Relaxed point defects in Ca3H5Cl (Cmcm)

Each is one defect in a periodic cell, named by the atoms that it adds and removes. Nearby atoms may have rearranged, and its site needn't be the most stable one. Unless it was free, the lattice is the bulk crystal's, which may come from another functional.

Ca in place of one H atom (Ca31Cl10H49, charge +1), loosely relaxed in r2SCAN:
90
Lattice="0 0 10.6503 -9.3304 -6.2168 0 9.3304 -6.2168 0" pbc="T T T"
H 5.588 -6.214 0.101
H 0.021 -0.053 0.156
Ca 3.648 -7.809 0.412
Ca -3.703 -7.662 0.404
Ca 0.009 -7.709 0.406
Ca -1.858 -1.574 0.408
Ca 1.964 -1.615 0.394
H -1.871 -3.774 0.6
H -5.634 -3.827 0.694
H 1.934 -3.841 0.687
H -3.535 -10.012 1.06
H -7.314 -5.853 1.462
H 3.636 -5.756 1.469
H 7.457 -5.713 1.546
H -3.679 -5.55 1.462
H -0.042 -5.554 1.477
Ca 0.223 -11.921 2.626
Ca -1.782 -9.938 2.614
Ca -5.546 -5.147 2.632
Cl -0.007 -2.244 2.648
Cl 5.616 -8.392 2.657
Cl -5.537 -8.079 2.66
Cl 1.847 -7.994 2.689
Cl -1.886 -7.447 2.692
Ca 5.412 -5.627 2.679
Ca 1.811 -5.128 2.653
Ca -1.86 -4.767 2.658
H 7.48 -5.665 3.756
H -7.323 -5.775 3.853
H 3.617 -5.747 3.859
H -3.7 -5.54 3.852
H -0.034 -5.542 3.859
H -3.511 -10.004 4.257
H -0.187 -10.019 4.326
H -5.645 -3.83 4.615
H 1.918 -3.829 4.632
H -1.867 -3.768 4.715
Ca 3.66 -7.81 4.889
Ca -3.729 -7.654 4.888
Ca 0.007 -7.652 4.889
Ca -1.857 -1.574 4.886
Ca 1.95 -1.596 4.893
H 5.603 -6.208 5.12
H 0.017 -0.029 5.115
H -5.573 -6.231 5.42
H 1.855 -6.217 5.423
H -1.867 -6.175 5.501
Ca -1.862 -10.919 5.788
Ca 1.884 -10.921 5.768
Ca 3.712 -4.707 5.79
Ca -3.738 -4.632 5.838
Ca 0.004 -4.637 5.841
H -5.506 -8.654 6.039
H 1.788 -8.651 6.032
H -1.87 -8.629 5.993
H 5.576 -8.583 6.034
H 0.035 -2.376 6.04
H -7.484 -6.764 6.804
H 3.764 -6.764 6.805
H 7.47 -6.755 6.797
H -3.738 -6.714 6.839
H 0.011 -6.715 6.834
Cl 0.001 -10.607 7.943
Ca 5.594 -7.294 7.993
Ca -5.585 -7.201 7.979
Ca 1.857 -7.215 7.972
Ca -1.86 -7.147 7.981
Cl 5.601 -4.392 7.954
Cl -5.633 -4.254 7.975
Cl 1.899 -4.252 7.984
Cl -1.862 -4.148 7.983
Ca 0.021 -1.085 7.991
H -7.471 -6.767 9.144
H 3.75 -6.755 9.14
H 7.478 -6.779 9.141
H -3.743 -6.685 9.11
H 0.02 -6.709 9.109
H -5.487 -8.663 9.906
H -1.93 -8.623 9.858
H 1.83 -8.638 9.871
H 5.566 -8.59 9.923
H 0.043 -2.407 9.915
Ca -1.839 -10.915 10.141
Ca 0.006 -4.664 10.141
Ca -3.739 -4.635 10.13
Ca 1.836 -10.913 10.219
Ca 3.731 -4.715 10.181
H -1.864 -6.195 10.458
H -5.558 -6.234 10.569
H 1.863 -6.221 10.568

Ca in place of one H atom (Ca31Cl10H49, charge +3), relaxed in r2SCAN:
90
Lattice="0 0 10.6503 -9.3304 -6.2168 0 9.3304 -6.2168 0" pbc="T T T"
H 5.634 -6.258 0.106
Ca 3.661 -7.841 0.408
Ca 0.046 -7.669 0.436
Ca -1.963 -1.686 0.429
Ca 2.043 -1.715 0.423
Ca -3.724 -7.669 0.466
H -1.876 -3.84 0.592
H -5.631 -3.863 0.698
H 1.924 -3.902 0.685
H 0.045 -10.123 0.976
H 5.71 -3.924 1.036
H -7.537 -5.907 1.341
H 7.824 -5.8 1.254
H 3.62 -5.813 1.455
H -3.698 -5.583 1.459
H -0.024 -5.58 1.457
Ca -1.777 -9.953 2.309
Cl 5.592 -8.414 2.647
Ca -5.529 -5.171 2.641
Ca -1.86 -4.811 2.639
Cl -0.002 -2.203 2.639
Cl -5.538 -8.094 2.656
Cl 1.828 -8.089 2.65
Cl -1.852 -7.489 2.71
Ca 5.364 -5.639 2.705
Ca 1.8 -5.169 2.664
Ca 0.24 -11.887 2.819
H 7.468 -5.7 3.576
H -3.695 -5.581 3.841
H -0.047 -5.583 3.849
H -7.282 -5.807 3.862
H 3.602 -5.784 3.857
H -3.371 -9.985 4.087
H -0.296 -9.998 4.138
H -5.65 -3.865 4.612
H 1.92 -3.858 4.615
H -1.871 -3.796 4.692
Ca 3.632 -7.847 4.88
Ca -3.71 -7.687 4.867
Ca 0.006 -7.681 4.872
Ca -1.878 -1.603 4.855
Ca 1.987 -1.643 4.891
H 0.002 -12.383 5.115
H 5.631 -6.165 5.074
H -5.586 -6.259 5.417
H 1.857 -6.246 5.392
H -1.868 -6.201 5.56
Ca -1.865 -10.915 5.695
Ca 1.934 -10.962 5.821
Ca 3.667 -4.746 5.798
Ca -3.736 -4.646 5.812
Ca 0.008 -4.638 5.808
H -5.474 -8.698 6.012
H 1.759 -8.698 6.03
H -1.854 -8.645 6.029
H 5.563 -8.591 6.003
H 0.033 -2.374 5.97
H -7.48 -6.812 6.837
H 3.766 -6.792 6.799
H 7.464 -6.758 6.786
H -3.77 -6.716 6.826
H 0.044 -6.694 6.817
Ca -1.858 -7.089 7.853
Cl 5.579 -4.383 7.928
Ca 0.002 -1.183 7.92
Cl -0.029 -10.616 8.009
Ca 5.59 -7.355 7.973
Ca -5.574 -7.261 7.987
Ca 1.858 -7.231 7.984
Cl -5.602 -4.274 7.98
Cl 1.875 -4.198 7.988
Cl -1.848 -4.1 7.979
H -3.7 -6.81 9.117
H -0.026 -6.787 9.106
H 3.767 -6.787 9.135
H 7.563 -6.799 9.195
H -7.614 -6.727 9.247
H -5.462 -8.704 9.929
H 1.814 -8.647 9.905
H 5.546 -8.642 9.919
Ca -1.998 -10.958 9.987
H 0.025 -2.309 10.032
Ca -3.714 -4.693 10.114
Ca -0.004 -4.659 10.13
Ca 1.952 -10.875 10.157
Ca 3.704 -4.759 10.173
H -1.849 -8.821 10.519
H -1.862 -6.216 10.495
H 1.849 -6.246 10.502
H -5.59 -6.264 10.552

Ca in place of one H atom (Ca31Cl10H49, charge -1), relaxed in r2SCAN:
90
Lattice="0 0 10.6503 -9.3304 -6.2168 0 9.3304 -6.2168 0" pbc="T T T"
H 0.004 -9.73 0.115
Ca -0.001 -7.503 0.192
H -5.731 -6.205 0.284
H 5.749 -6.218 0.305
Ca -3.744 -7.737 0.409
Ca 3.747 -7.735 0.414
Ca -1.874 -1.599 0.444
Ca 1.875 -1.58 0.445
H -5.603 -3.777 0.638
H -1.896 -3.822 0.61
H 1.901 -3.811 0.603
H 5.59 -3.783 0.636
H -3.693 -5.644 1.446
H -0.005 -5.553 1.41
H 3.701 -5.641 1.444
H 1.635 -11.268 1.721
H -1.633 -11.22 1.746
Ca 0.019 -9.865 2.197
Cl -5.533 -8.299 2.642
Cl 5.543 -8.337 2.643
Cl -1.797 -7.874 2.559
Cl 1.794 -7.858 2.555
Ca -5.656 -5.282 2.591
Ca 5.661 -5.285 2.589
Ca -1.859 -5.046 2.629
Ca 1.856 -5.039 2.612
Cl 0.021 -2.583 2.709
Ca -0.004 -12.307 3.032
H -7.342 -6.096 3.845
H 7.343 -6.078 3.849
H -3.727 -5.77 3.799
H 3.724 -5.78 3.793
H 0.004 -5.698 3.819
H 0.001 -10.199 4.406
H 5.621 -3.917 4.55
H -5.608 -3.925 4.555
H -1.917 -3.955 4.668
H 1.935 -3.963 4.668
Ca -3.691 -7.861 4.844
Ca 3.694 -7.869 4.836
Ca -0.001 -7.795 4.912
Ca -1.955 -1.756 4.941
Ca 1.952 -1.765 4.945
H -0.005 -0.232 5.266
H 5.568 -6.359 5.429
H -1.865 -6.313 5.422
H 1.866 -6.325 5.438
H -5.567 -6.356 5.456
Ca -1.895 -11.005 5.705
Ca 1.894 -11.011 5.696
Ca -3.77 -4.782 5.766
Ca 3.78 -4.787 5.765
Ca 0.003 -4.739 5.791
H -1.855 -8.704 6.023
H 1.841 -8.71 6.012
H 5.514 -8.735 6.047
H -5.521 -8.739 6.058
H -0.005 -2.506 6.079
H -7.489 -6.851 6.804
H 3.745 -6.856 6.793
H 7.484 -6.854 6.804
H -3.733 -6.841 6.797
H -0.004 -6.806 6.806
Cl -0.004 -10.586 7.826
Ca -5.611 -7.262 7.887
Ca 5.615 -7.287 7.896
Ca -1.897 -7.176 7.928
Ca 1.897 -7.189 7.911
Cl -5.607 -4.349 7.948
Cl -1.901 -4.264 7.926
Cl 1.901 -4.3 7.926
Cl 5.605 -4.39 7.953
Ca 0.002 -1.016 8.002
H 0.006 -6.57 8.973
H -3.832 -6.674 9.141
H 3.829 -6.684 9.142
H -7.461 -6.705 9.176
H 7.458 -6.719 9.177
H -1.933 -8.536 9.804
H 1.925 -8.527 9.805
H -5.59 -8.583 9.863
H 5.59 -8.589 9.87
H 0.012 -2.362 9.891
Ca -1.871 -10.85 10.148
Ca 1.875 -10.84 10.135
Ca 0 -4.569 10.089
Ca 3.743 -4.633 10.145
Ca -3.747 -4.634 10.151
H -1.865 -6.159 10.448
H 1.865 -6.15 10.478

Ca in place of one H atom (Ca31Cl10H49, charge -3), loosely relaxed in r2SCAN:
90
Lattice="0 0 10.6503 -9.3304 -6.2168 0 9.3304 -6.2168 0" pbc="T T T"
H -0.009 -12.401 0.009
H 1.79 -6.114 0.241
H -1.809 -6.143 0.264
Ca 0.001 -7.747 0.394
Ca -3.736 -7.77 0.475
Ca 3.757 -7.768 0.451
Ca -1.923 -1.491 0.481
Ca 1.922 -1.506 0.461
Ca -0.049 -4.417 0.616
H -0.003 -10.034 0.657
H -5.537 -3.821 0.692
H 5.559 -3.825 0.7
H 2.055 -3.743 0.995
H -2.12 -3.747 1.054
H -3.798 -5.763 1.496
H 3.791 -5.744 1.493
H -7.462 -5.635 1.48
H 7.45 -5.622 1.486
H -0.011 -6.127 1.789
Cl 1.926 -8.424 2.627
Ca -5.599 -5.136 2.621
Ca 5.597 -5.112 2.649
Cl -0.006 -1.744 2.596
Ca -0.008 -11.341 2.654
Cl -1.928 -8.414 2.671
Cl -5.596 -8.029 2.659
Cl 5.589 -7.995 2.657
Ca -1.946 -5.523 2.76
Ca 1.924 -5.523 2.757
H -0.022 -6.006 3.761
H -7.438 -5.679 3.792
H -3.872 -5.735 3.842
H 3.859 -5.702 3.85
H 7.437 -5.665 3.803
H -2 -3.811 4.417
H 1.968 -3.829 4.445
H -0.003 -10.06 4.606
H -5.573 -3.861 4.586
H 5.562 -3.858 4.622
Ca -3.775 -7.807 4.836
Ca 3.756 -7.805 4.811
Ca 1.88 -1.555 4.826
Ca -1.888 -1.545 4.826
Ca 0.004 -7.787 4.931
H 1.937 -6.308 5.014
H -1.945 -6.248 5.102
H -0.001 -12.397 5.203
Ca -0.034 -4.594 5.269
H 5.623 -6.216 5.44
H -5.625 -6.214 5.459
Ca -1.867 -10.917 5.747
Ca 1.862 -10.931 5.738
Ca -3.715 -4.697 5.757
Ca 3.653 -4.725 5.807
H -1.923 -8.692 5.95
H 1.904 -8.719 5.929
H -5.562 -8.612 5.911
H 5.544 -8.614 5.909
H 0.006 -2.382 5.865
H 3.719 -6.871 6.787
H -3.71 -6.816 6.806
H -7.529 -6.737 6.796
H 7.526 -6.746 6.796
Cl -2.028 -3.522 7.814
Ca 1.976 -7.695 7.921
Ca -1.942 -7.627 7.939
Ca 5.622 -7.239 7.933
Cl 0.01 -10.531 7.98
Ca -5.623 -7.196 7.953
Cl 5.657 -4.261 7.975
Cl -5.645 -4.248 7.973
Cl 2.125 -3.337 7.991
Ca 0.001 -1.097 8.004
Ca 0.158 -5.022 8.308
H 0.025 -7.159 8.945
H 3.688 -6.778 9.14
H 7.481 -6.746 9.146
H -3.678 -6.756 9.157
H -7.483 -6.709 9.153
H -1.914 -8.657 9.986
H 1.931 -8.663 9.997
H -5.524 -8.574 10.036
H 5.592 -8.6 9.986
H -0.02 -2.433 10.068
Ca -1.874 -10.895 10.186
Ca 1.875 -10.892 10.186
Ca -3.638 -4.67 10.229
Ca 3.658 -4.666 10.224
H -5.597 -6.169 10.599
H 5.603 -6.186 10.584

Ca in place of one H atom (Ca31Cl10H49, charge +2, atomic moments summing to 0.3 μB), loosely relaxed in r2SCAN:
90
Lattice="0 0 10.6503 -9.3304 -6.2168 0 9.3304 -6.2168 0" pbc="T T T"
H 5.589 -6.229 0.155
Ca 3.653 -7.843 0.401
Ca -3.714 -7.668 0.413
Ca 0.005 -7.668 0.396
Ca 1.985 -1.655 0.418
Ca -1.887 -1.621 0.414
H -1.866 -3.81 0.591
H -5.64 -3.858 0.684
H 1.929 -3.882 0.683
H -0.185 -10.048 1.005
H -3.494 -10.036 1.054
H -7.411 -5.823 1.417
H -3.677 -5.576 1.45
H -0.031 -5.579 1.449
H 3.612 -5.8 1.452
H 7.55 -5.73 1.483
Ca -1.818 -9.975 2.589
Cl 5.611 -8.432 2.644
Cl -5.53 -8.099 2.646
Cl 1.809 -8.099 2.634
Cl -1.858 -7.486 2.646
Ca 5.399 -5.684 2.64
Ca -5.522 -5.179 2.632
Ca -1.86 -4.798 2.642
Ca 0.22 -11.938 2.724
Ca 1.808 -5.174 2.662
Cl -0.002 -2.245 2.66
H 7.473 -5.697 3.722
H 3.626 -5.795 3.833
H -3.683 -5.581 3.837
H -0.046 -5.582 3.841
H -7.304 -5.807 3.852
H -3.467 -10.028 4.199
H -0.219 -10.037 4.224
H -5.641 -3.866 4.603
H 1.928 -3.864 4.613
H -1.864 -3.806 4.703
Ca 3.65 -7.849 4.871
Ca -3.721 -7.678 4.872
Ca 0.01 -7.676 4.878
Ca -1.856 -1.615 4.881
Ca 1.967 -1.642 4.895
H 5.608 -6.226 5.115
H 0.021 -0.018 5.108
H -5.567 -6.258 5.403
H 1.854 -6.25 5.359
H -1.861 -6.22 5.499
Ca -1.857 -10.953 5.782
Ca 1.92 -10.959 5.787
Ca -3.73 -4.663 5.819
Ca 0.011 -4.656 5.818
Ca 3.701 -4.748 5.77
H -5.483 -8.696 6.02
H -1.861 -8.664 5.979
H 1.78 -8.688 6.012
H 5.573 -8.612 6.016
H 0.04 -2.393 6.028
H -7.473 -6.796 6.811
H 3.755 -6.797 6.792
H 7.474 -6.783 6.793
H -3.734 -6.744 6.832
H 0.023 -6.734 6.826
Cl 0.001 -10.601 7.938
Cl 5.598 -4.415 7.947
Ca 5.592 -7.336 7.971
Ca -5.575 -7.25 7.977
Ca -1.855 -7.174 7.963
Ca 1.859 -7.249 7.971
Cl -5.615 -4.27 7.971
Cl 1.9 -4.275 7.968
Cl -1.857 -4.171 7.968
Ca 0.019 -1.104 7.997
H 3.756 -6.796 9.134
H -3.73 -6.734 9.109
H 0.012 -6.731 9.101
H -7.492 -6.775 9.177
H 7.485 -6.774 9.164
H -5.474 -8.697 9.919
H 1.781 -8.67 9.909
H 5.563 -8.617 9.918
H -1.868 -8.651 9.964
H 0.039 -2.367 9.96
Ca -1.891 -10.935 10.1
Ca -3.721 -4.662 10.115
Ca 0.003 -4.65 10.118
Ca 1.905 -10.933 10.156
Ca 3.705 -4.751 10.162
H 1.852 -6.256 10.528
H -1.858 -6.207 10.462
H -5.566 -6.255 10.567
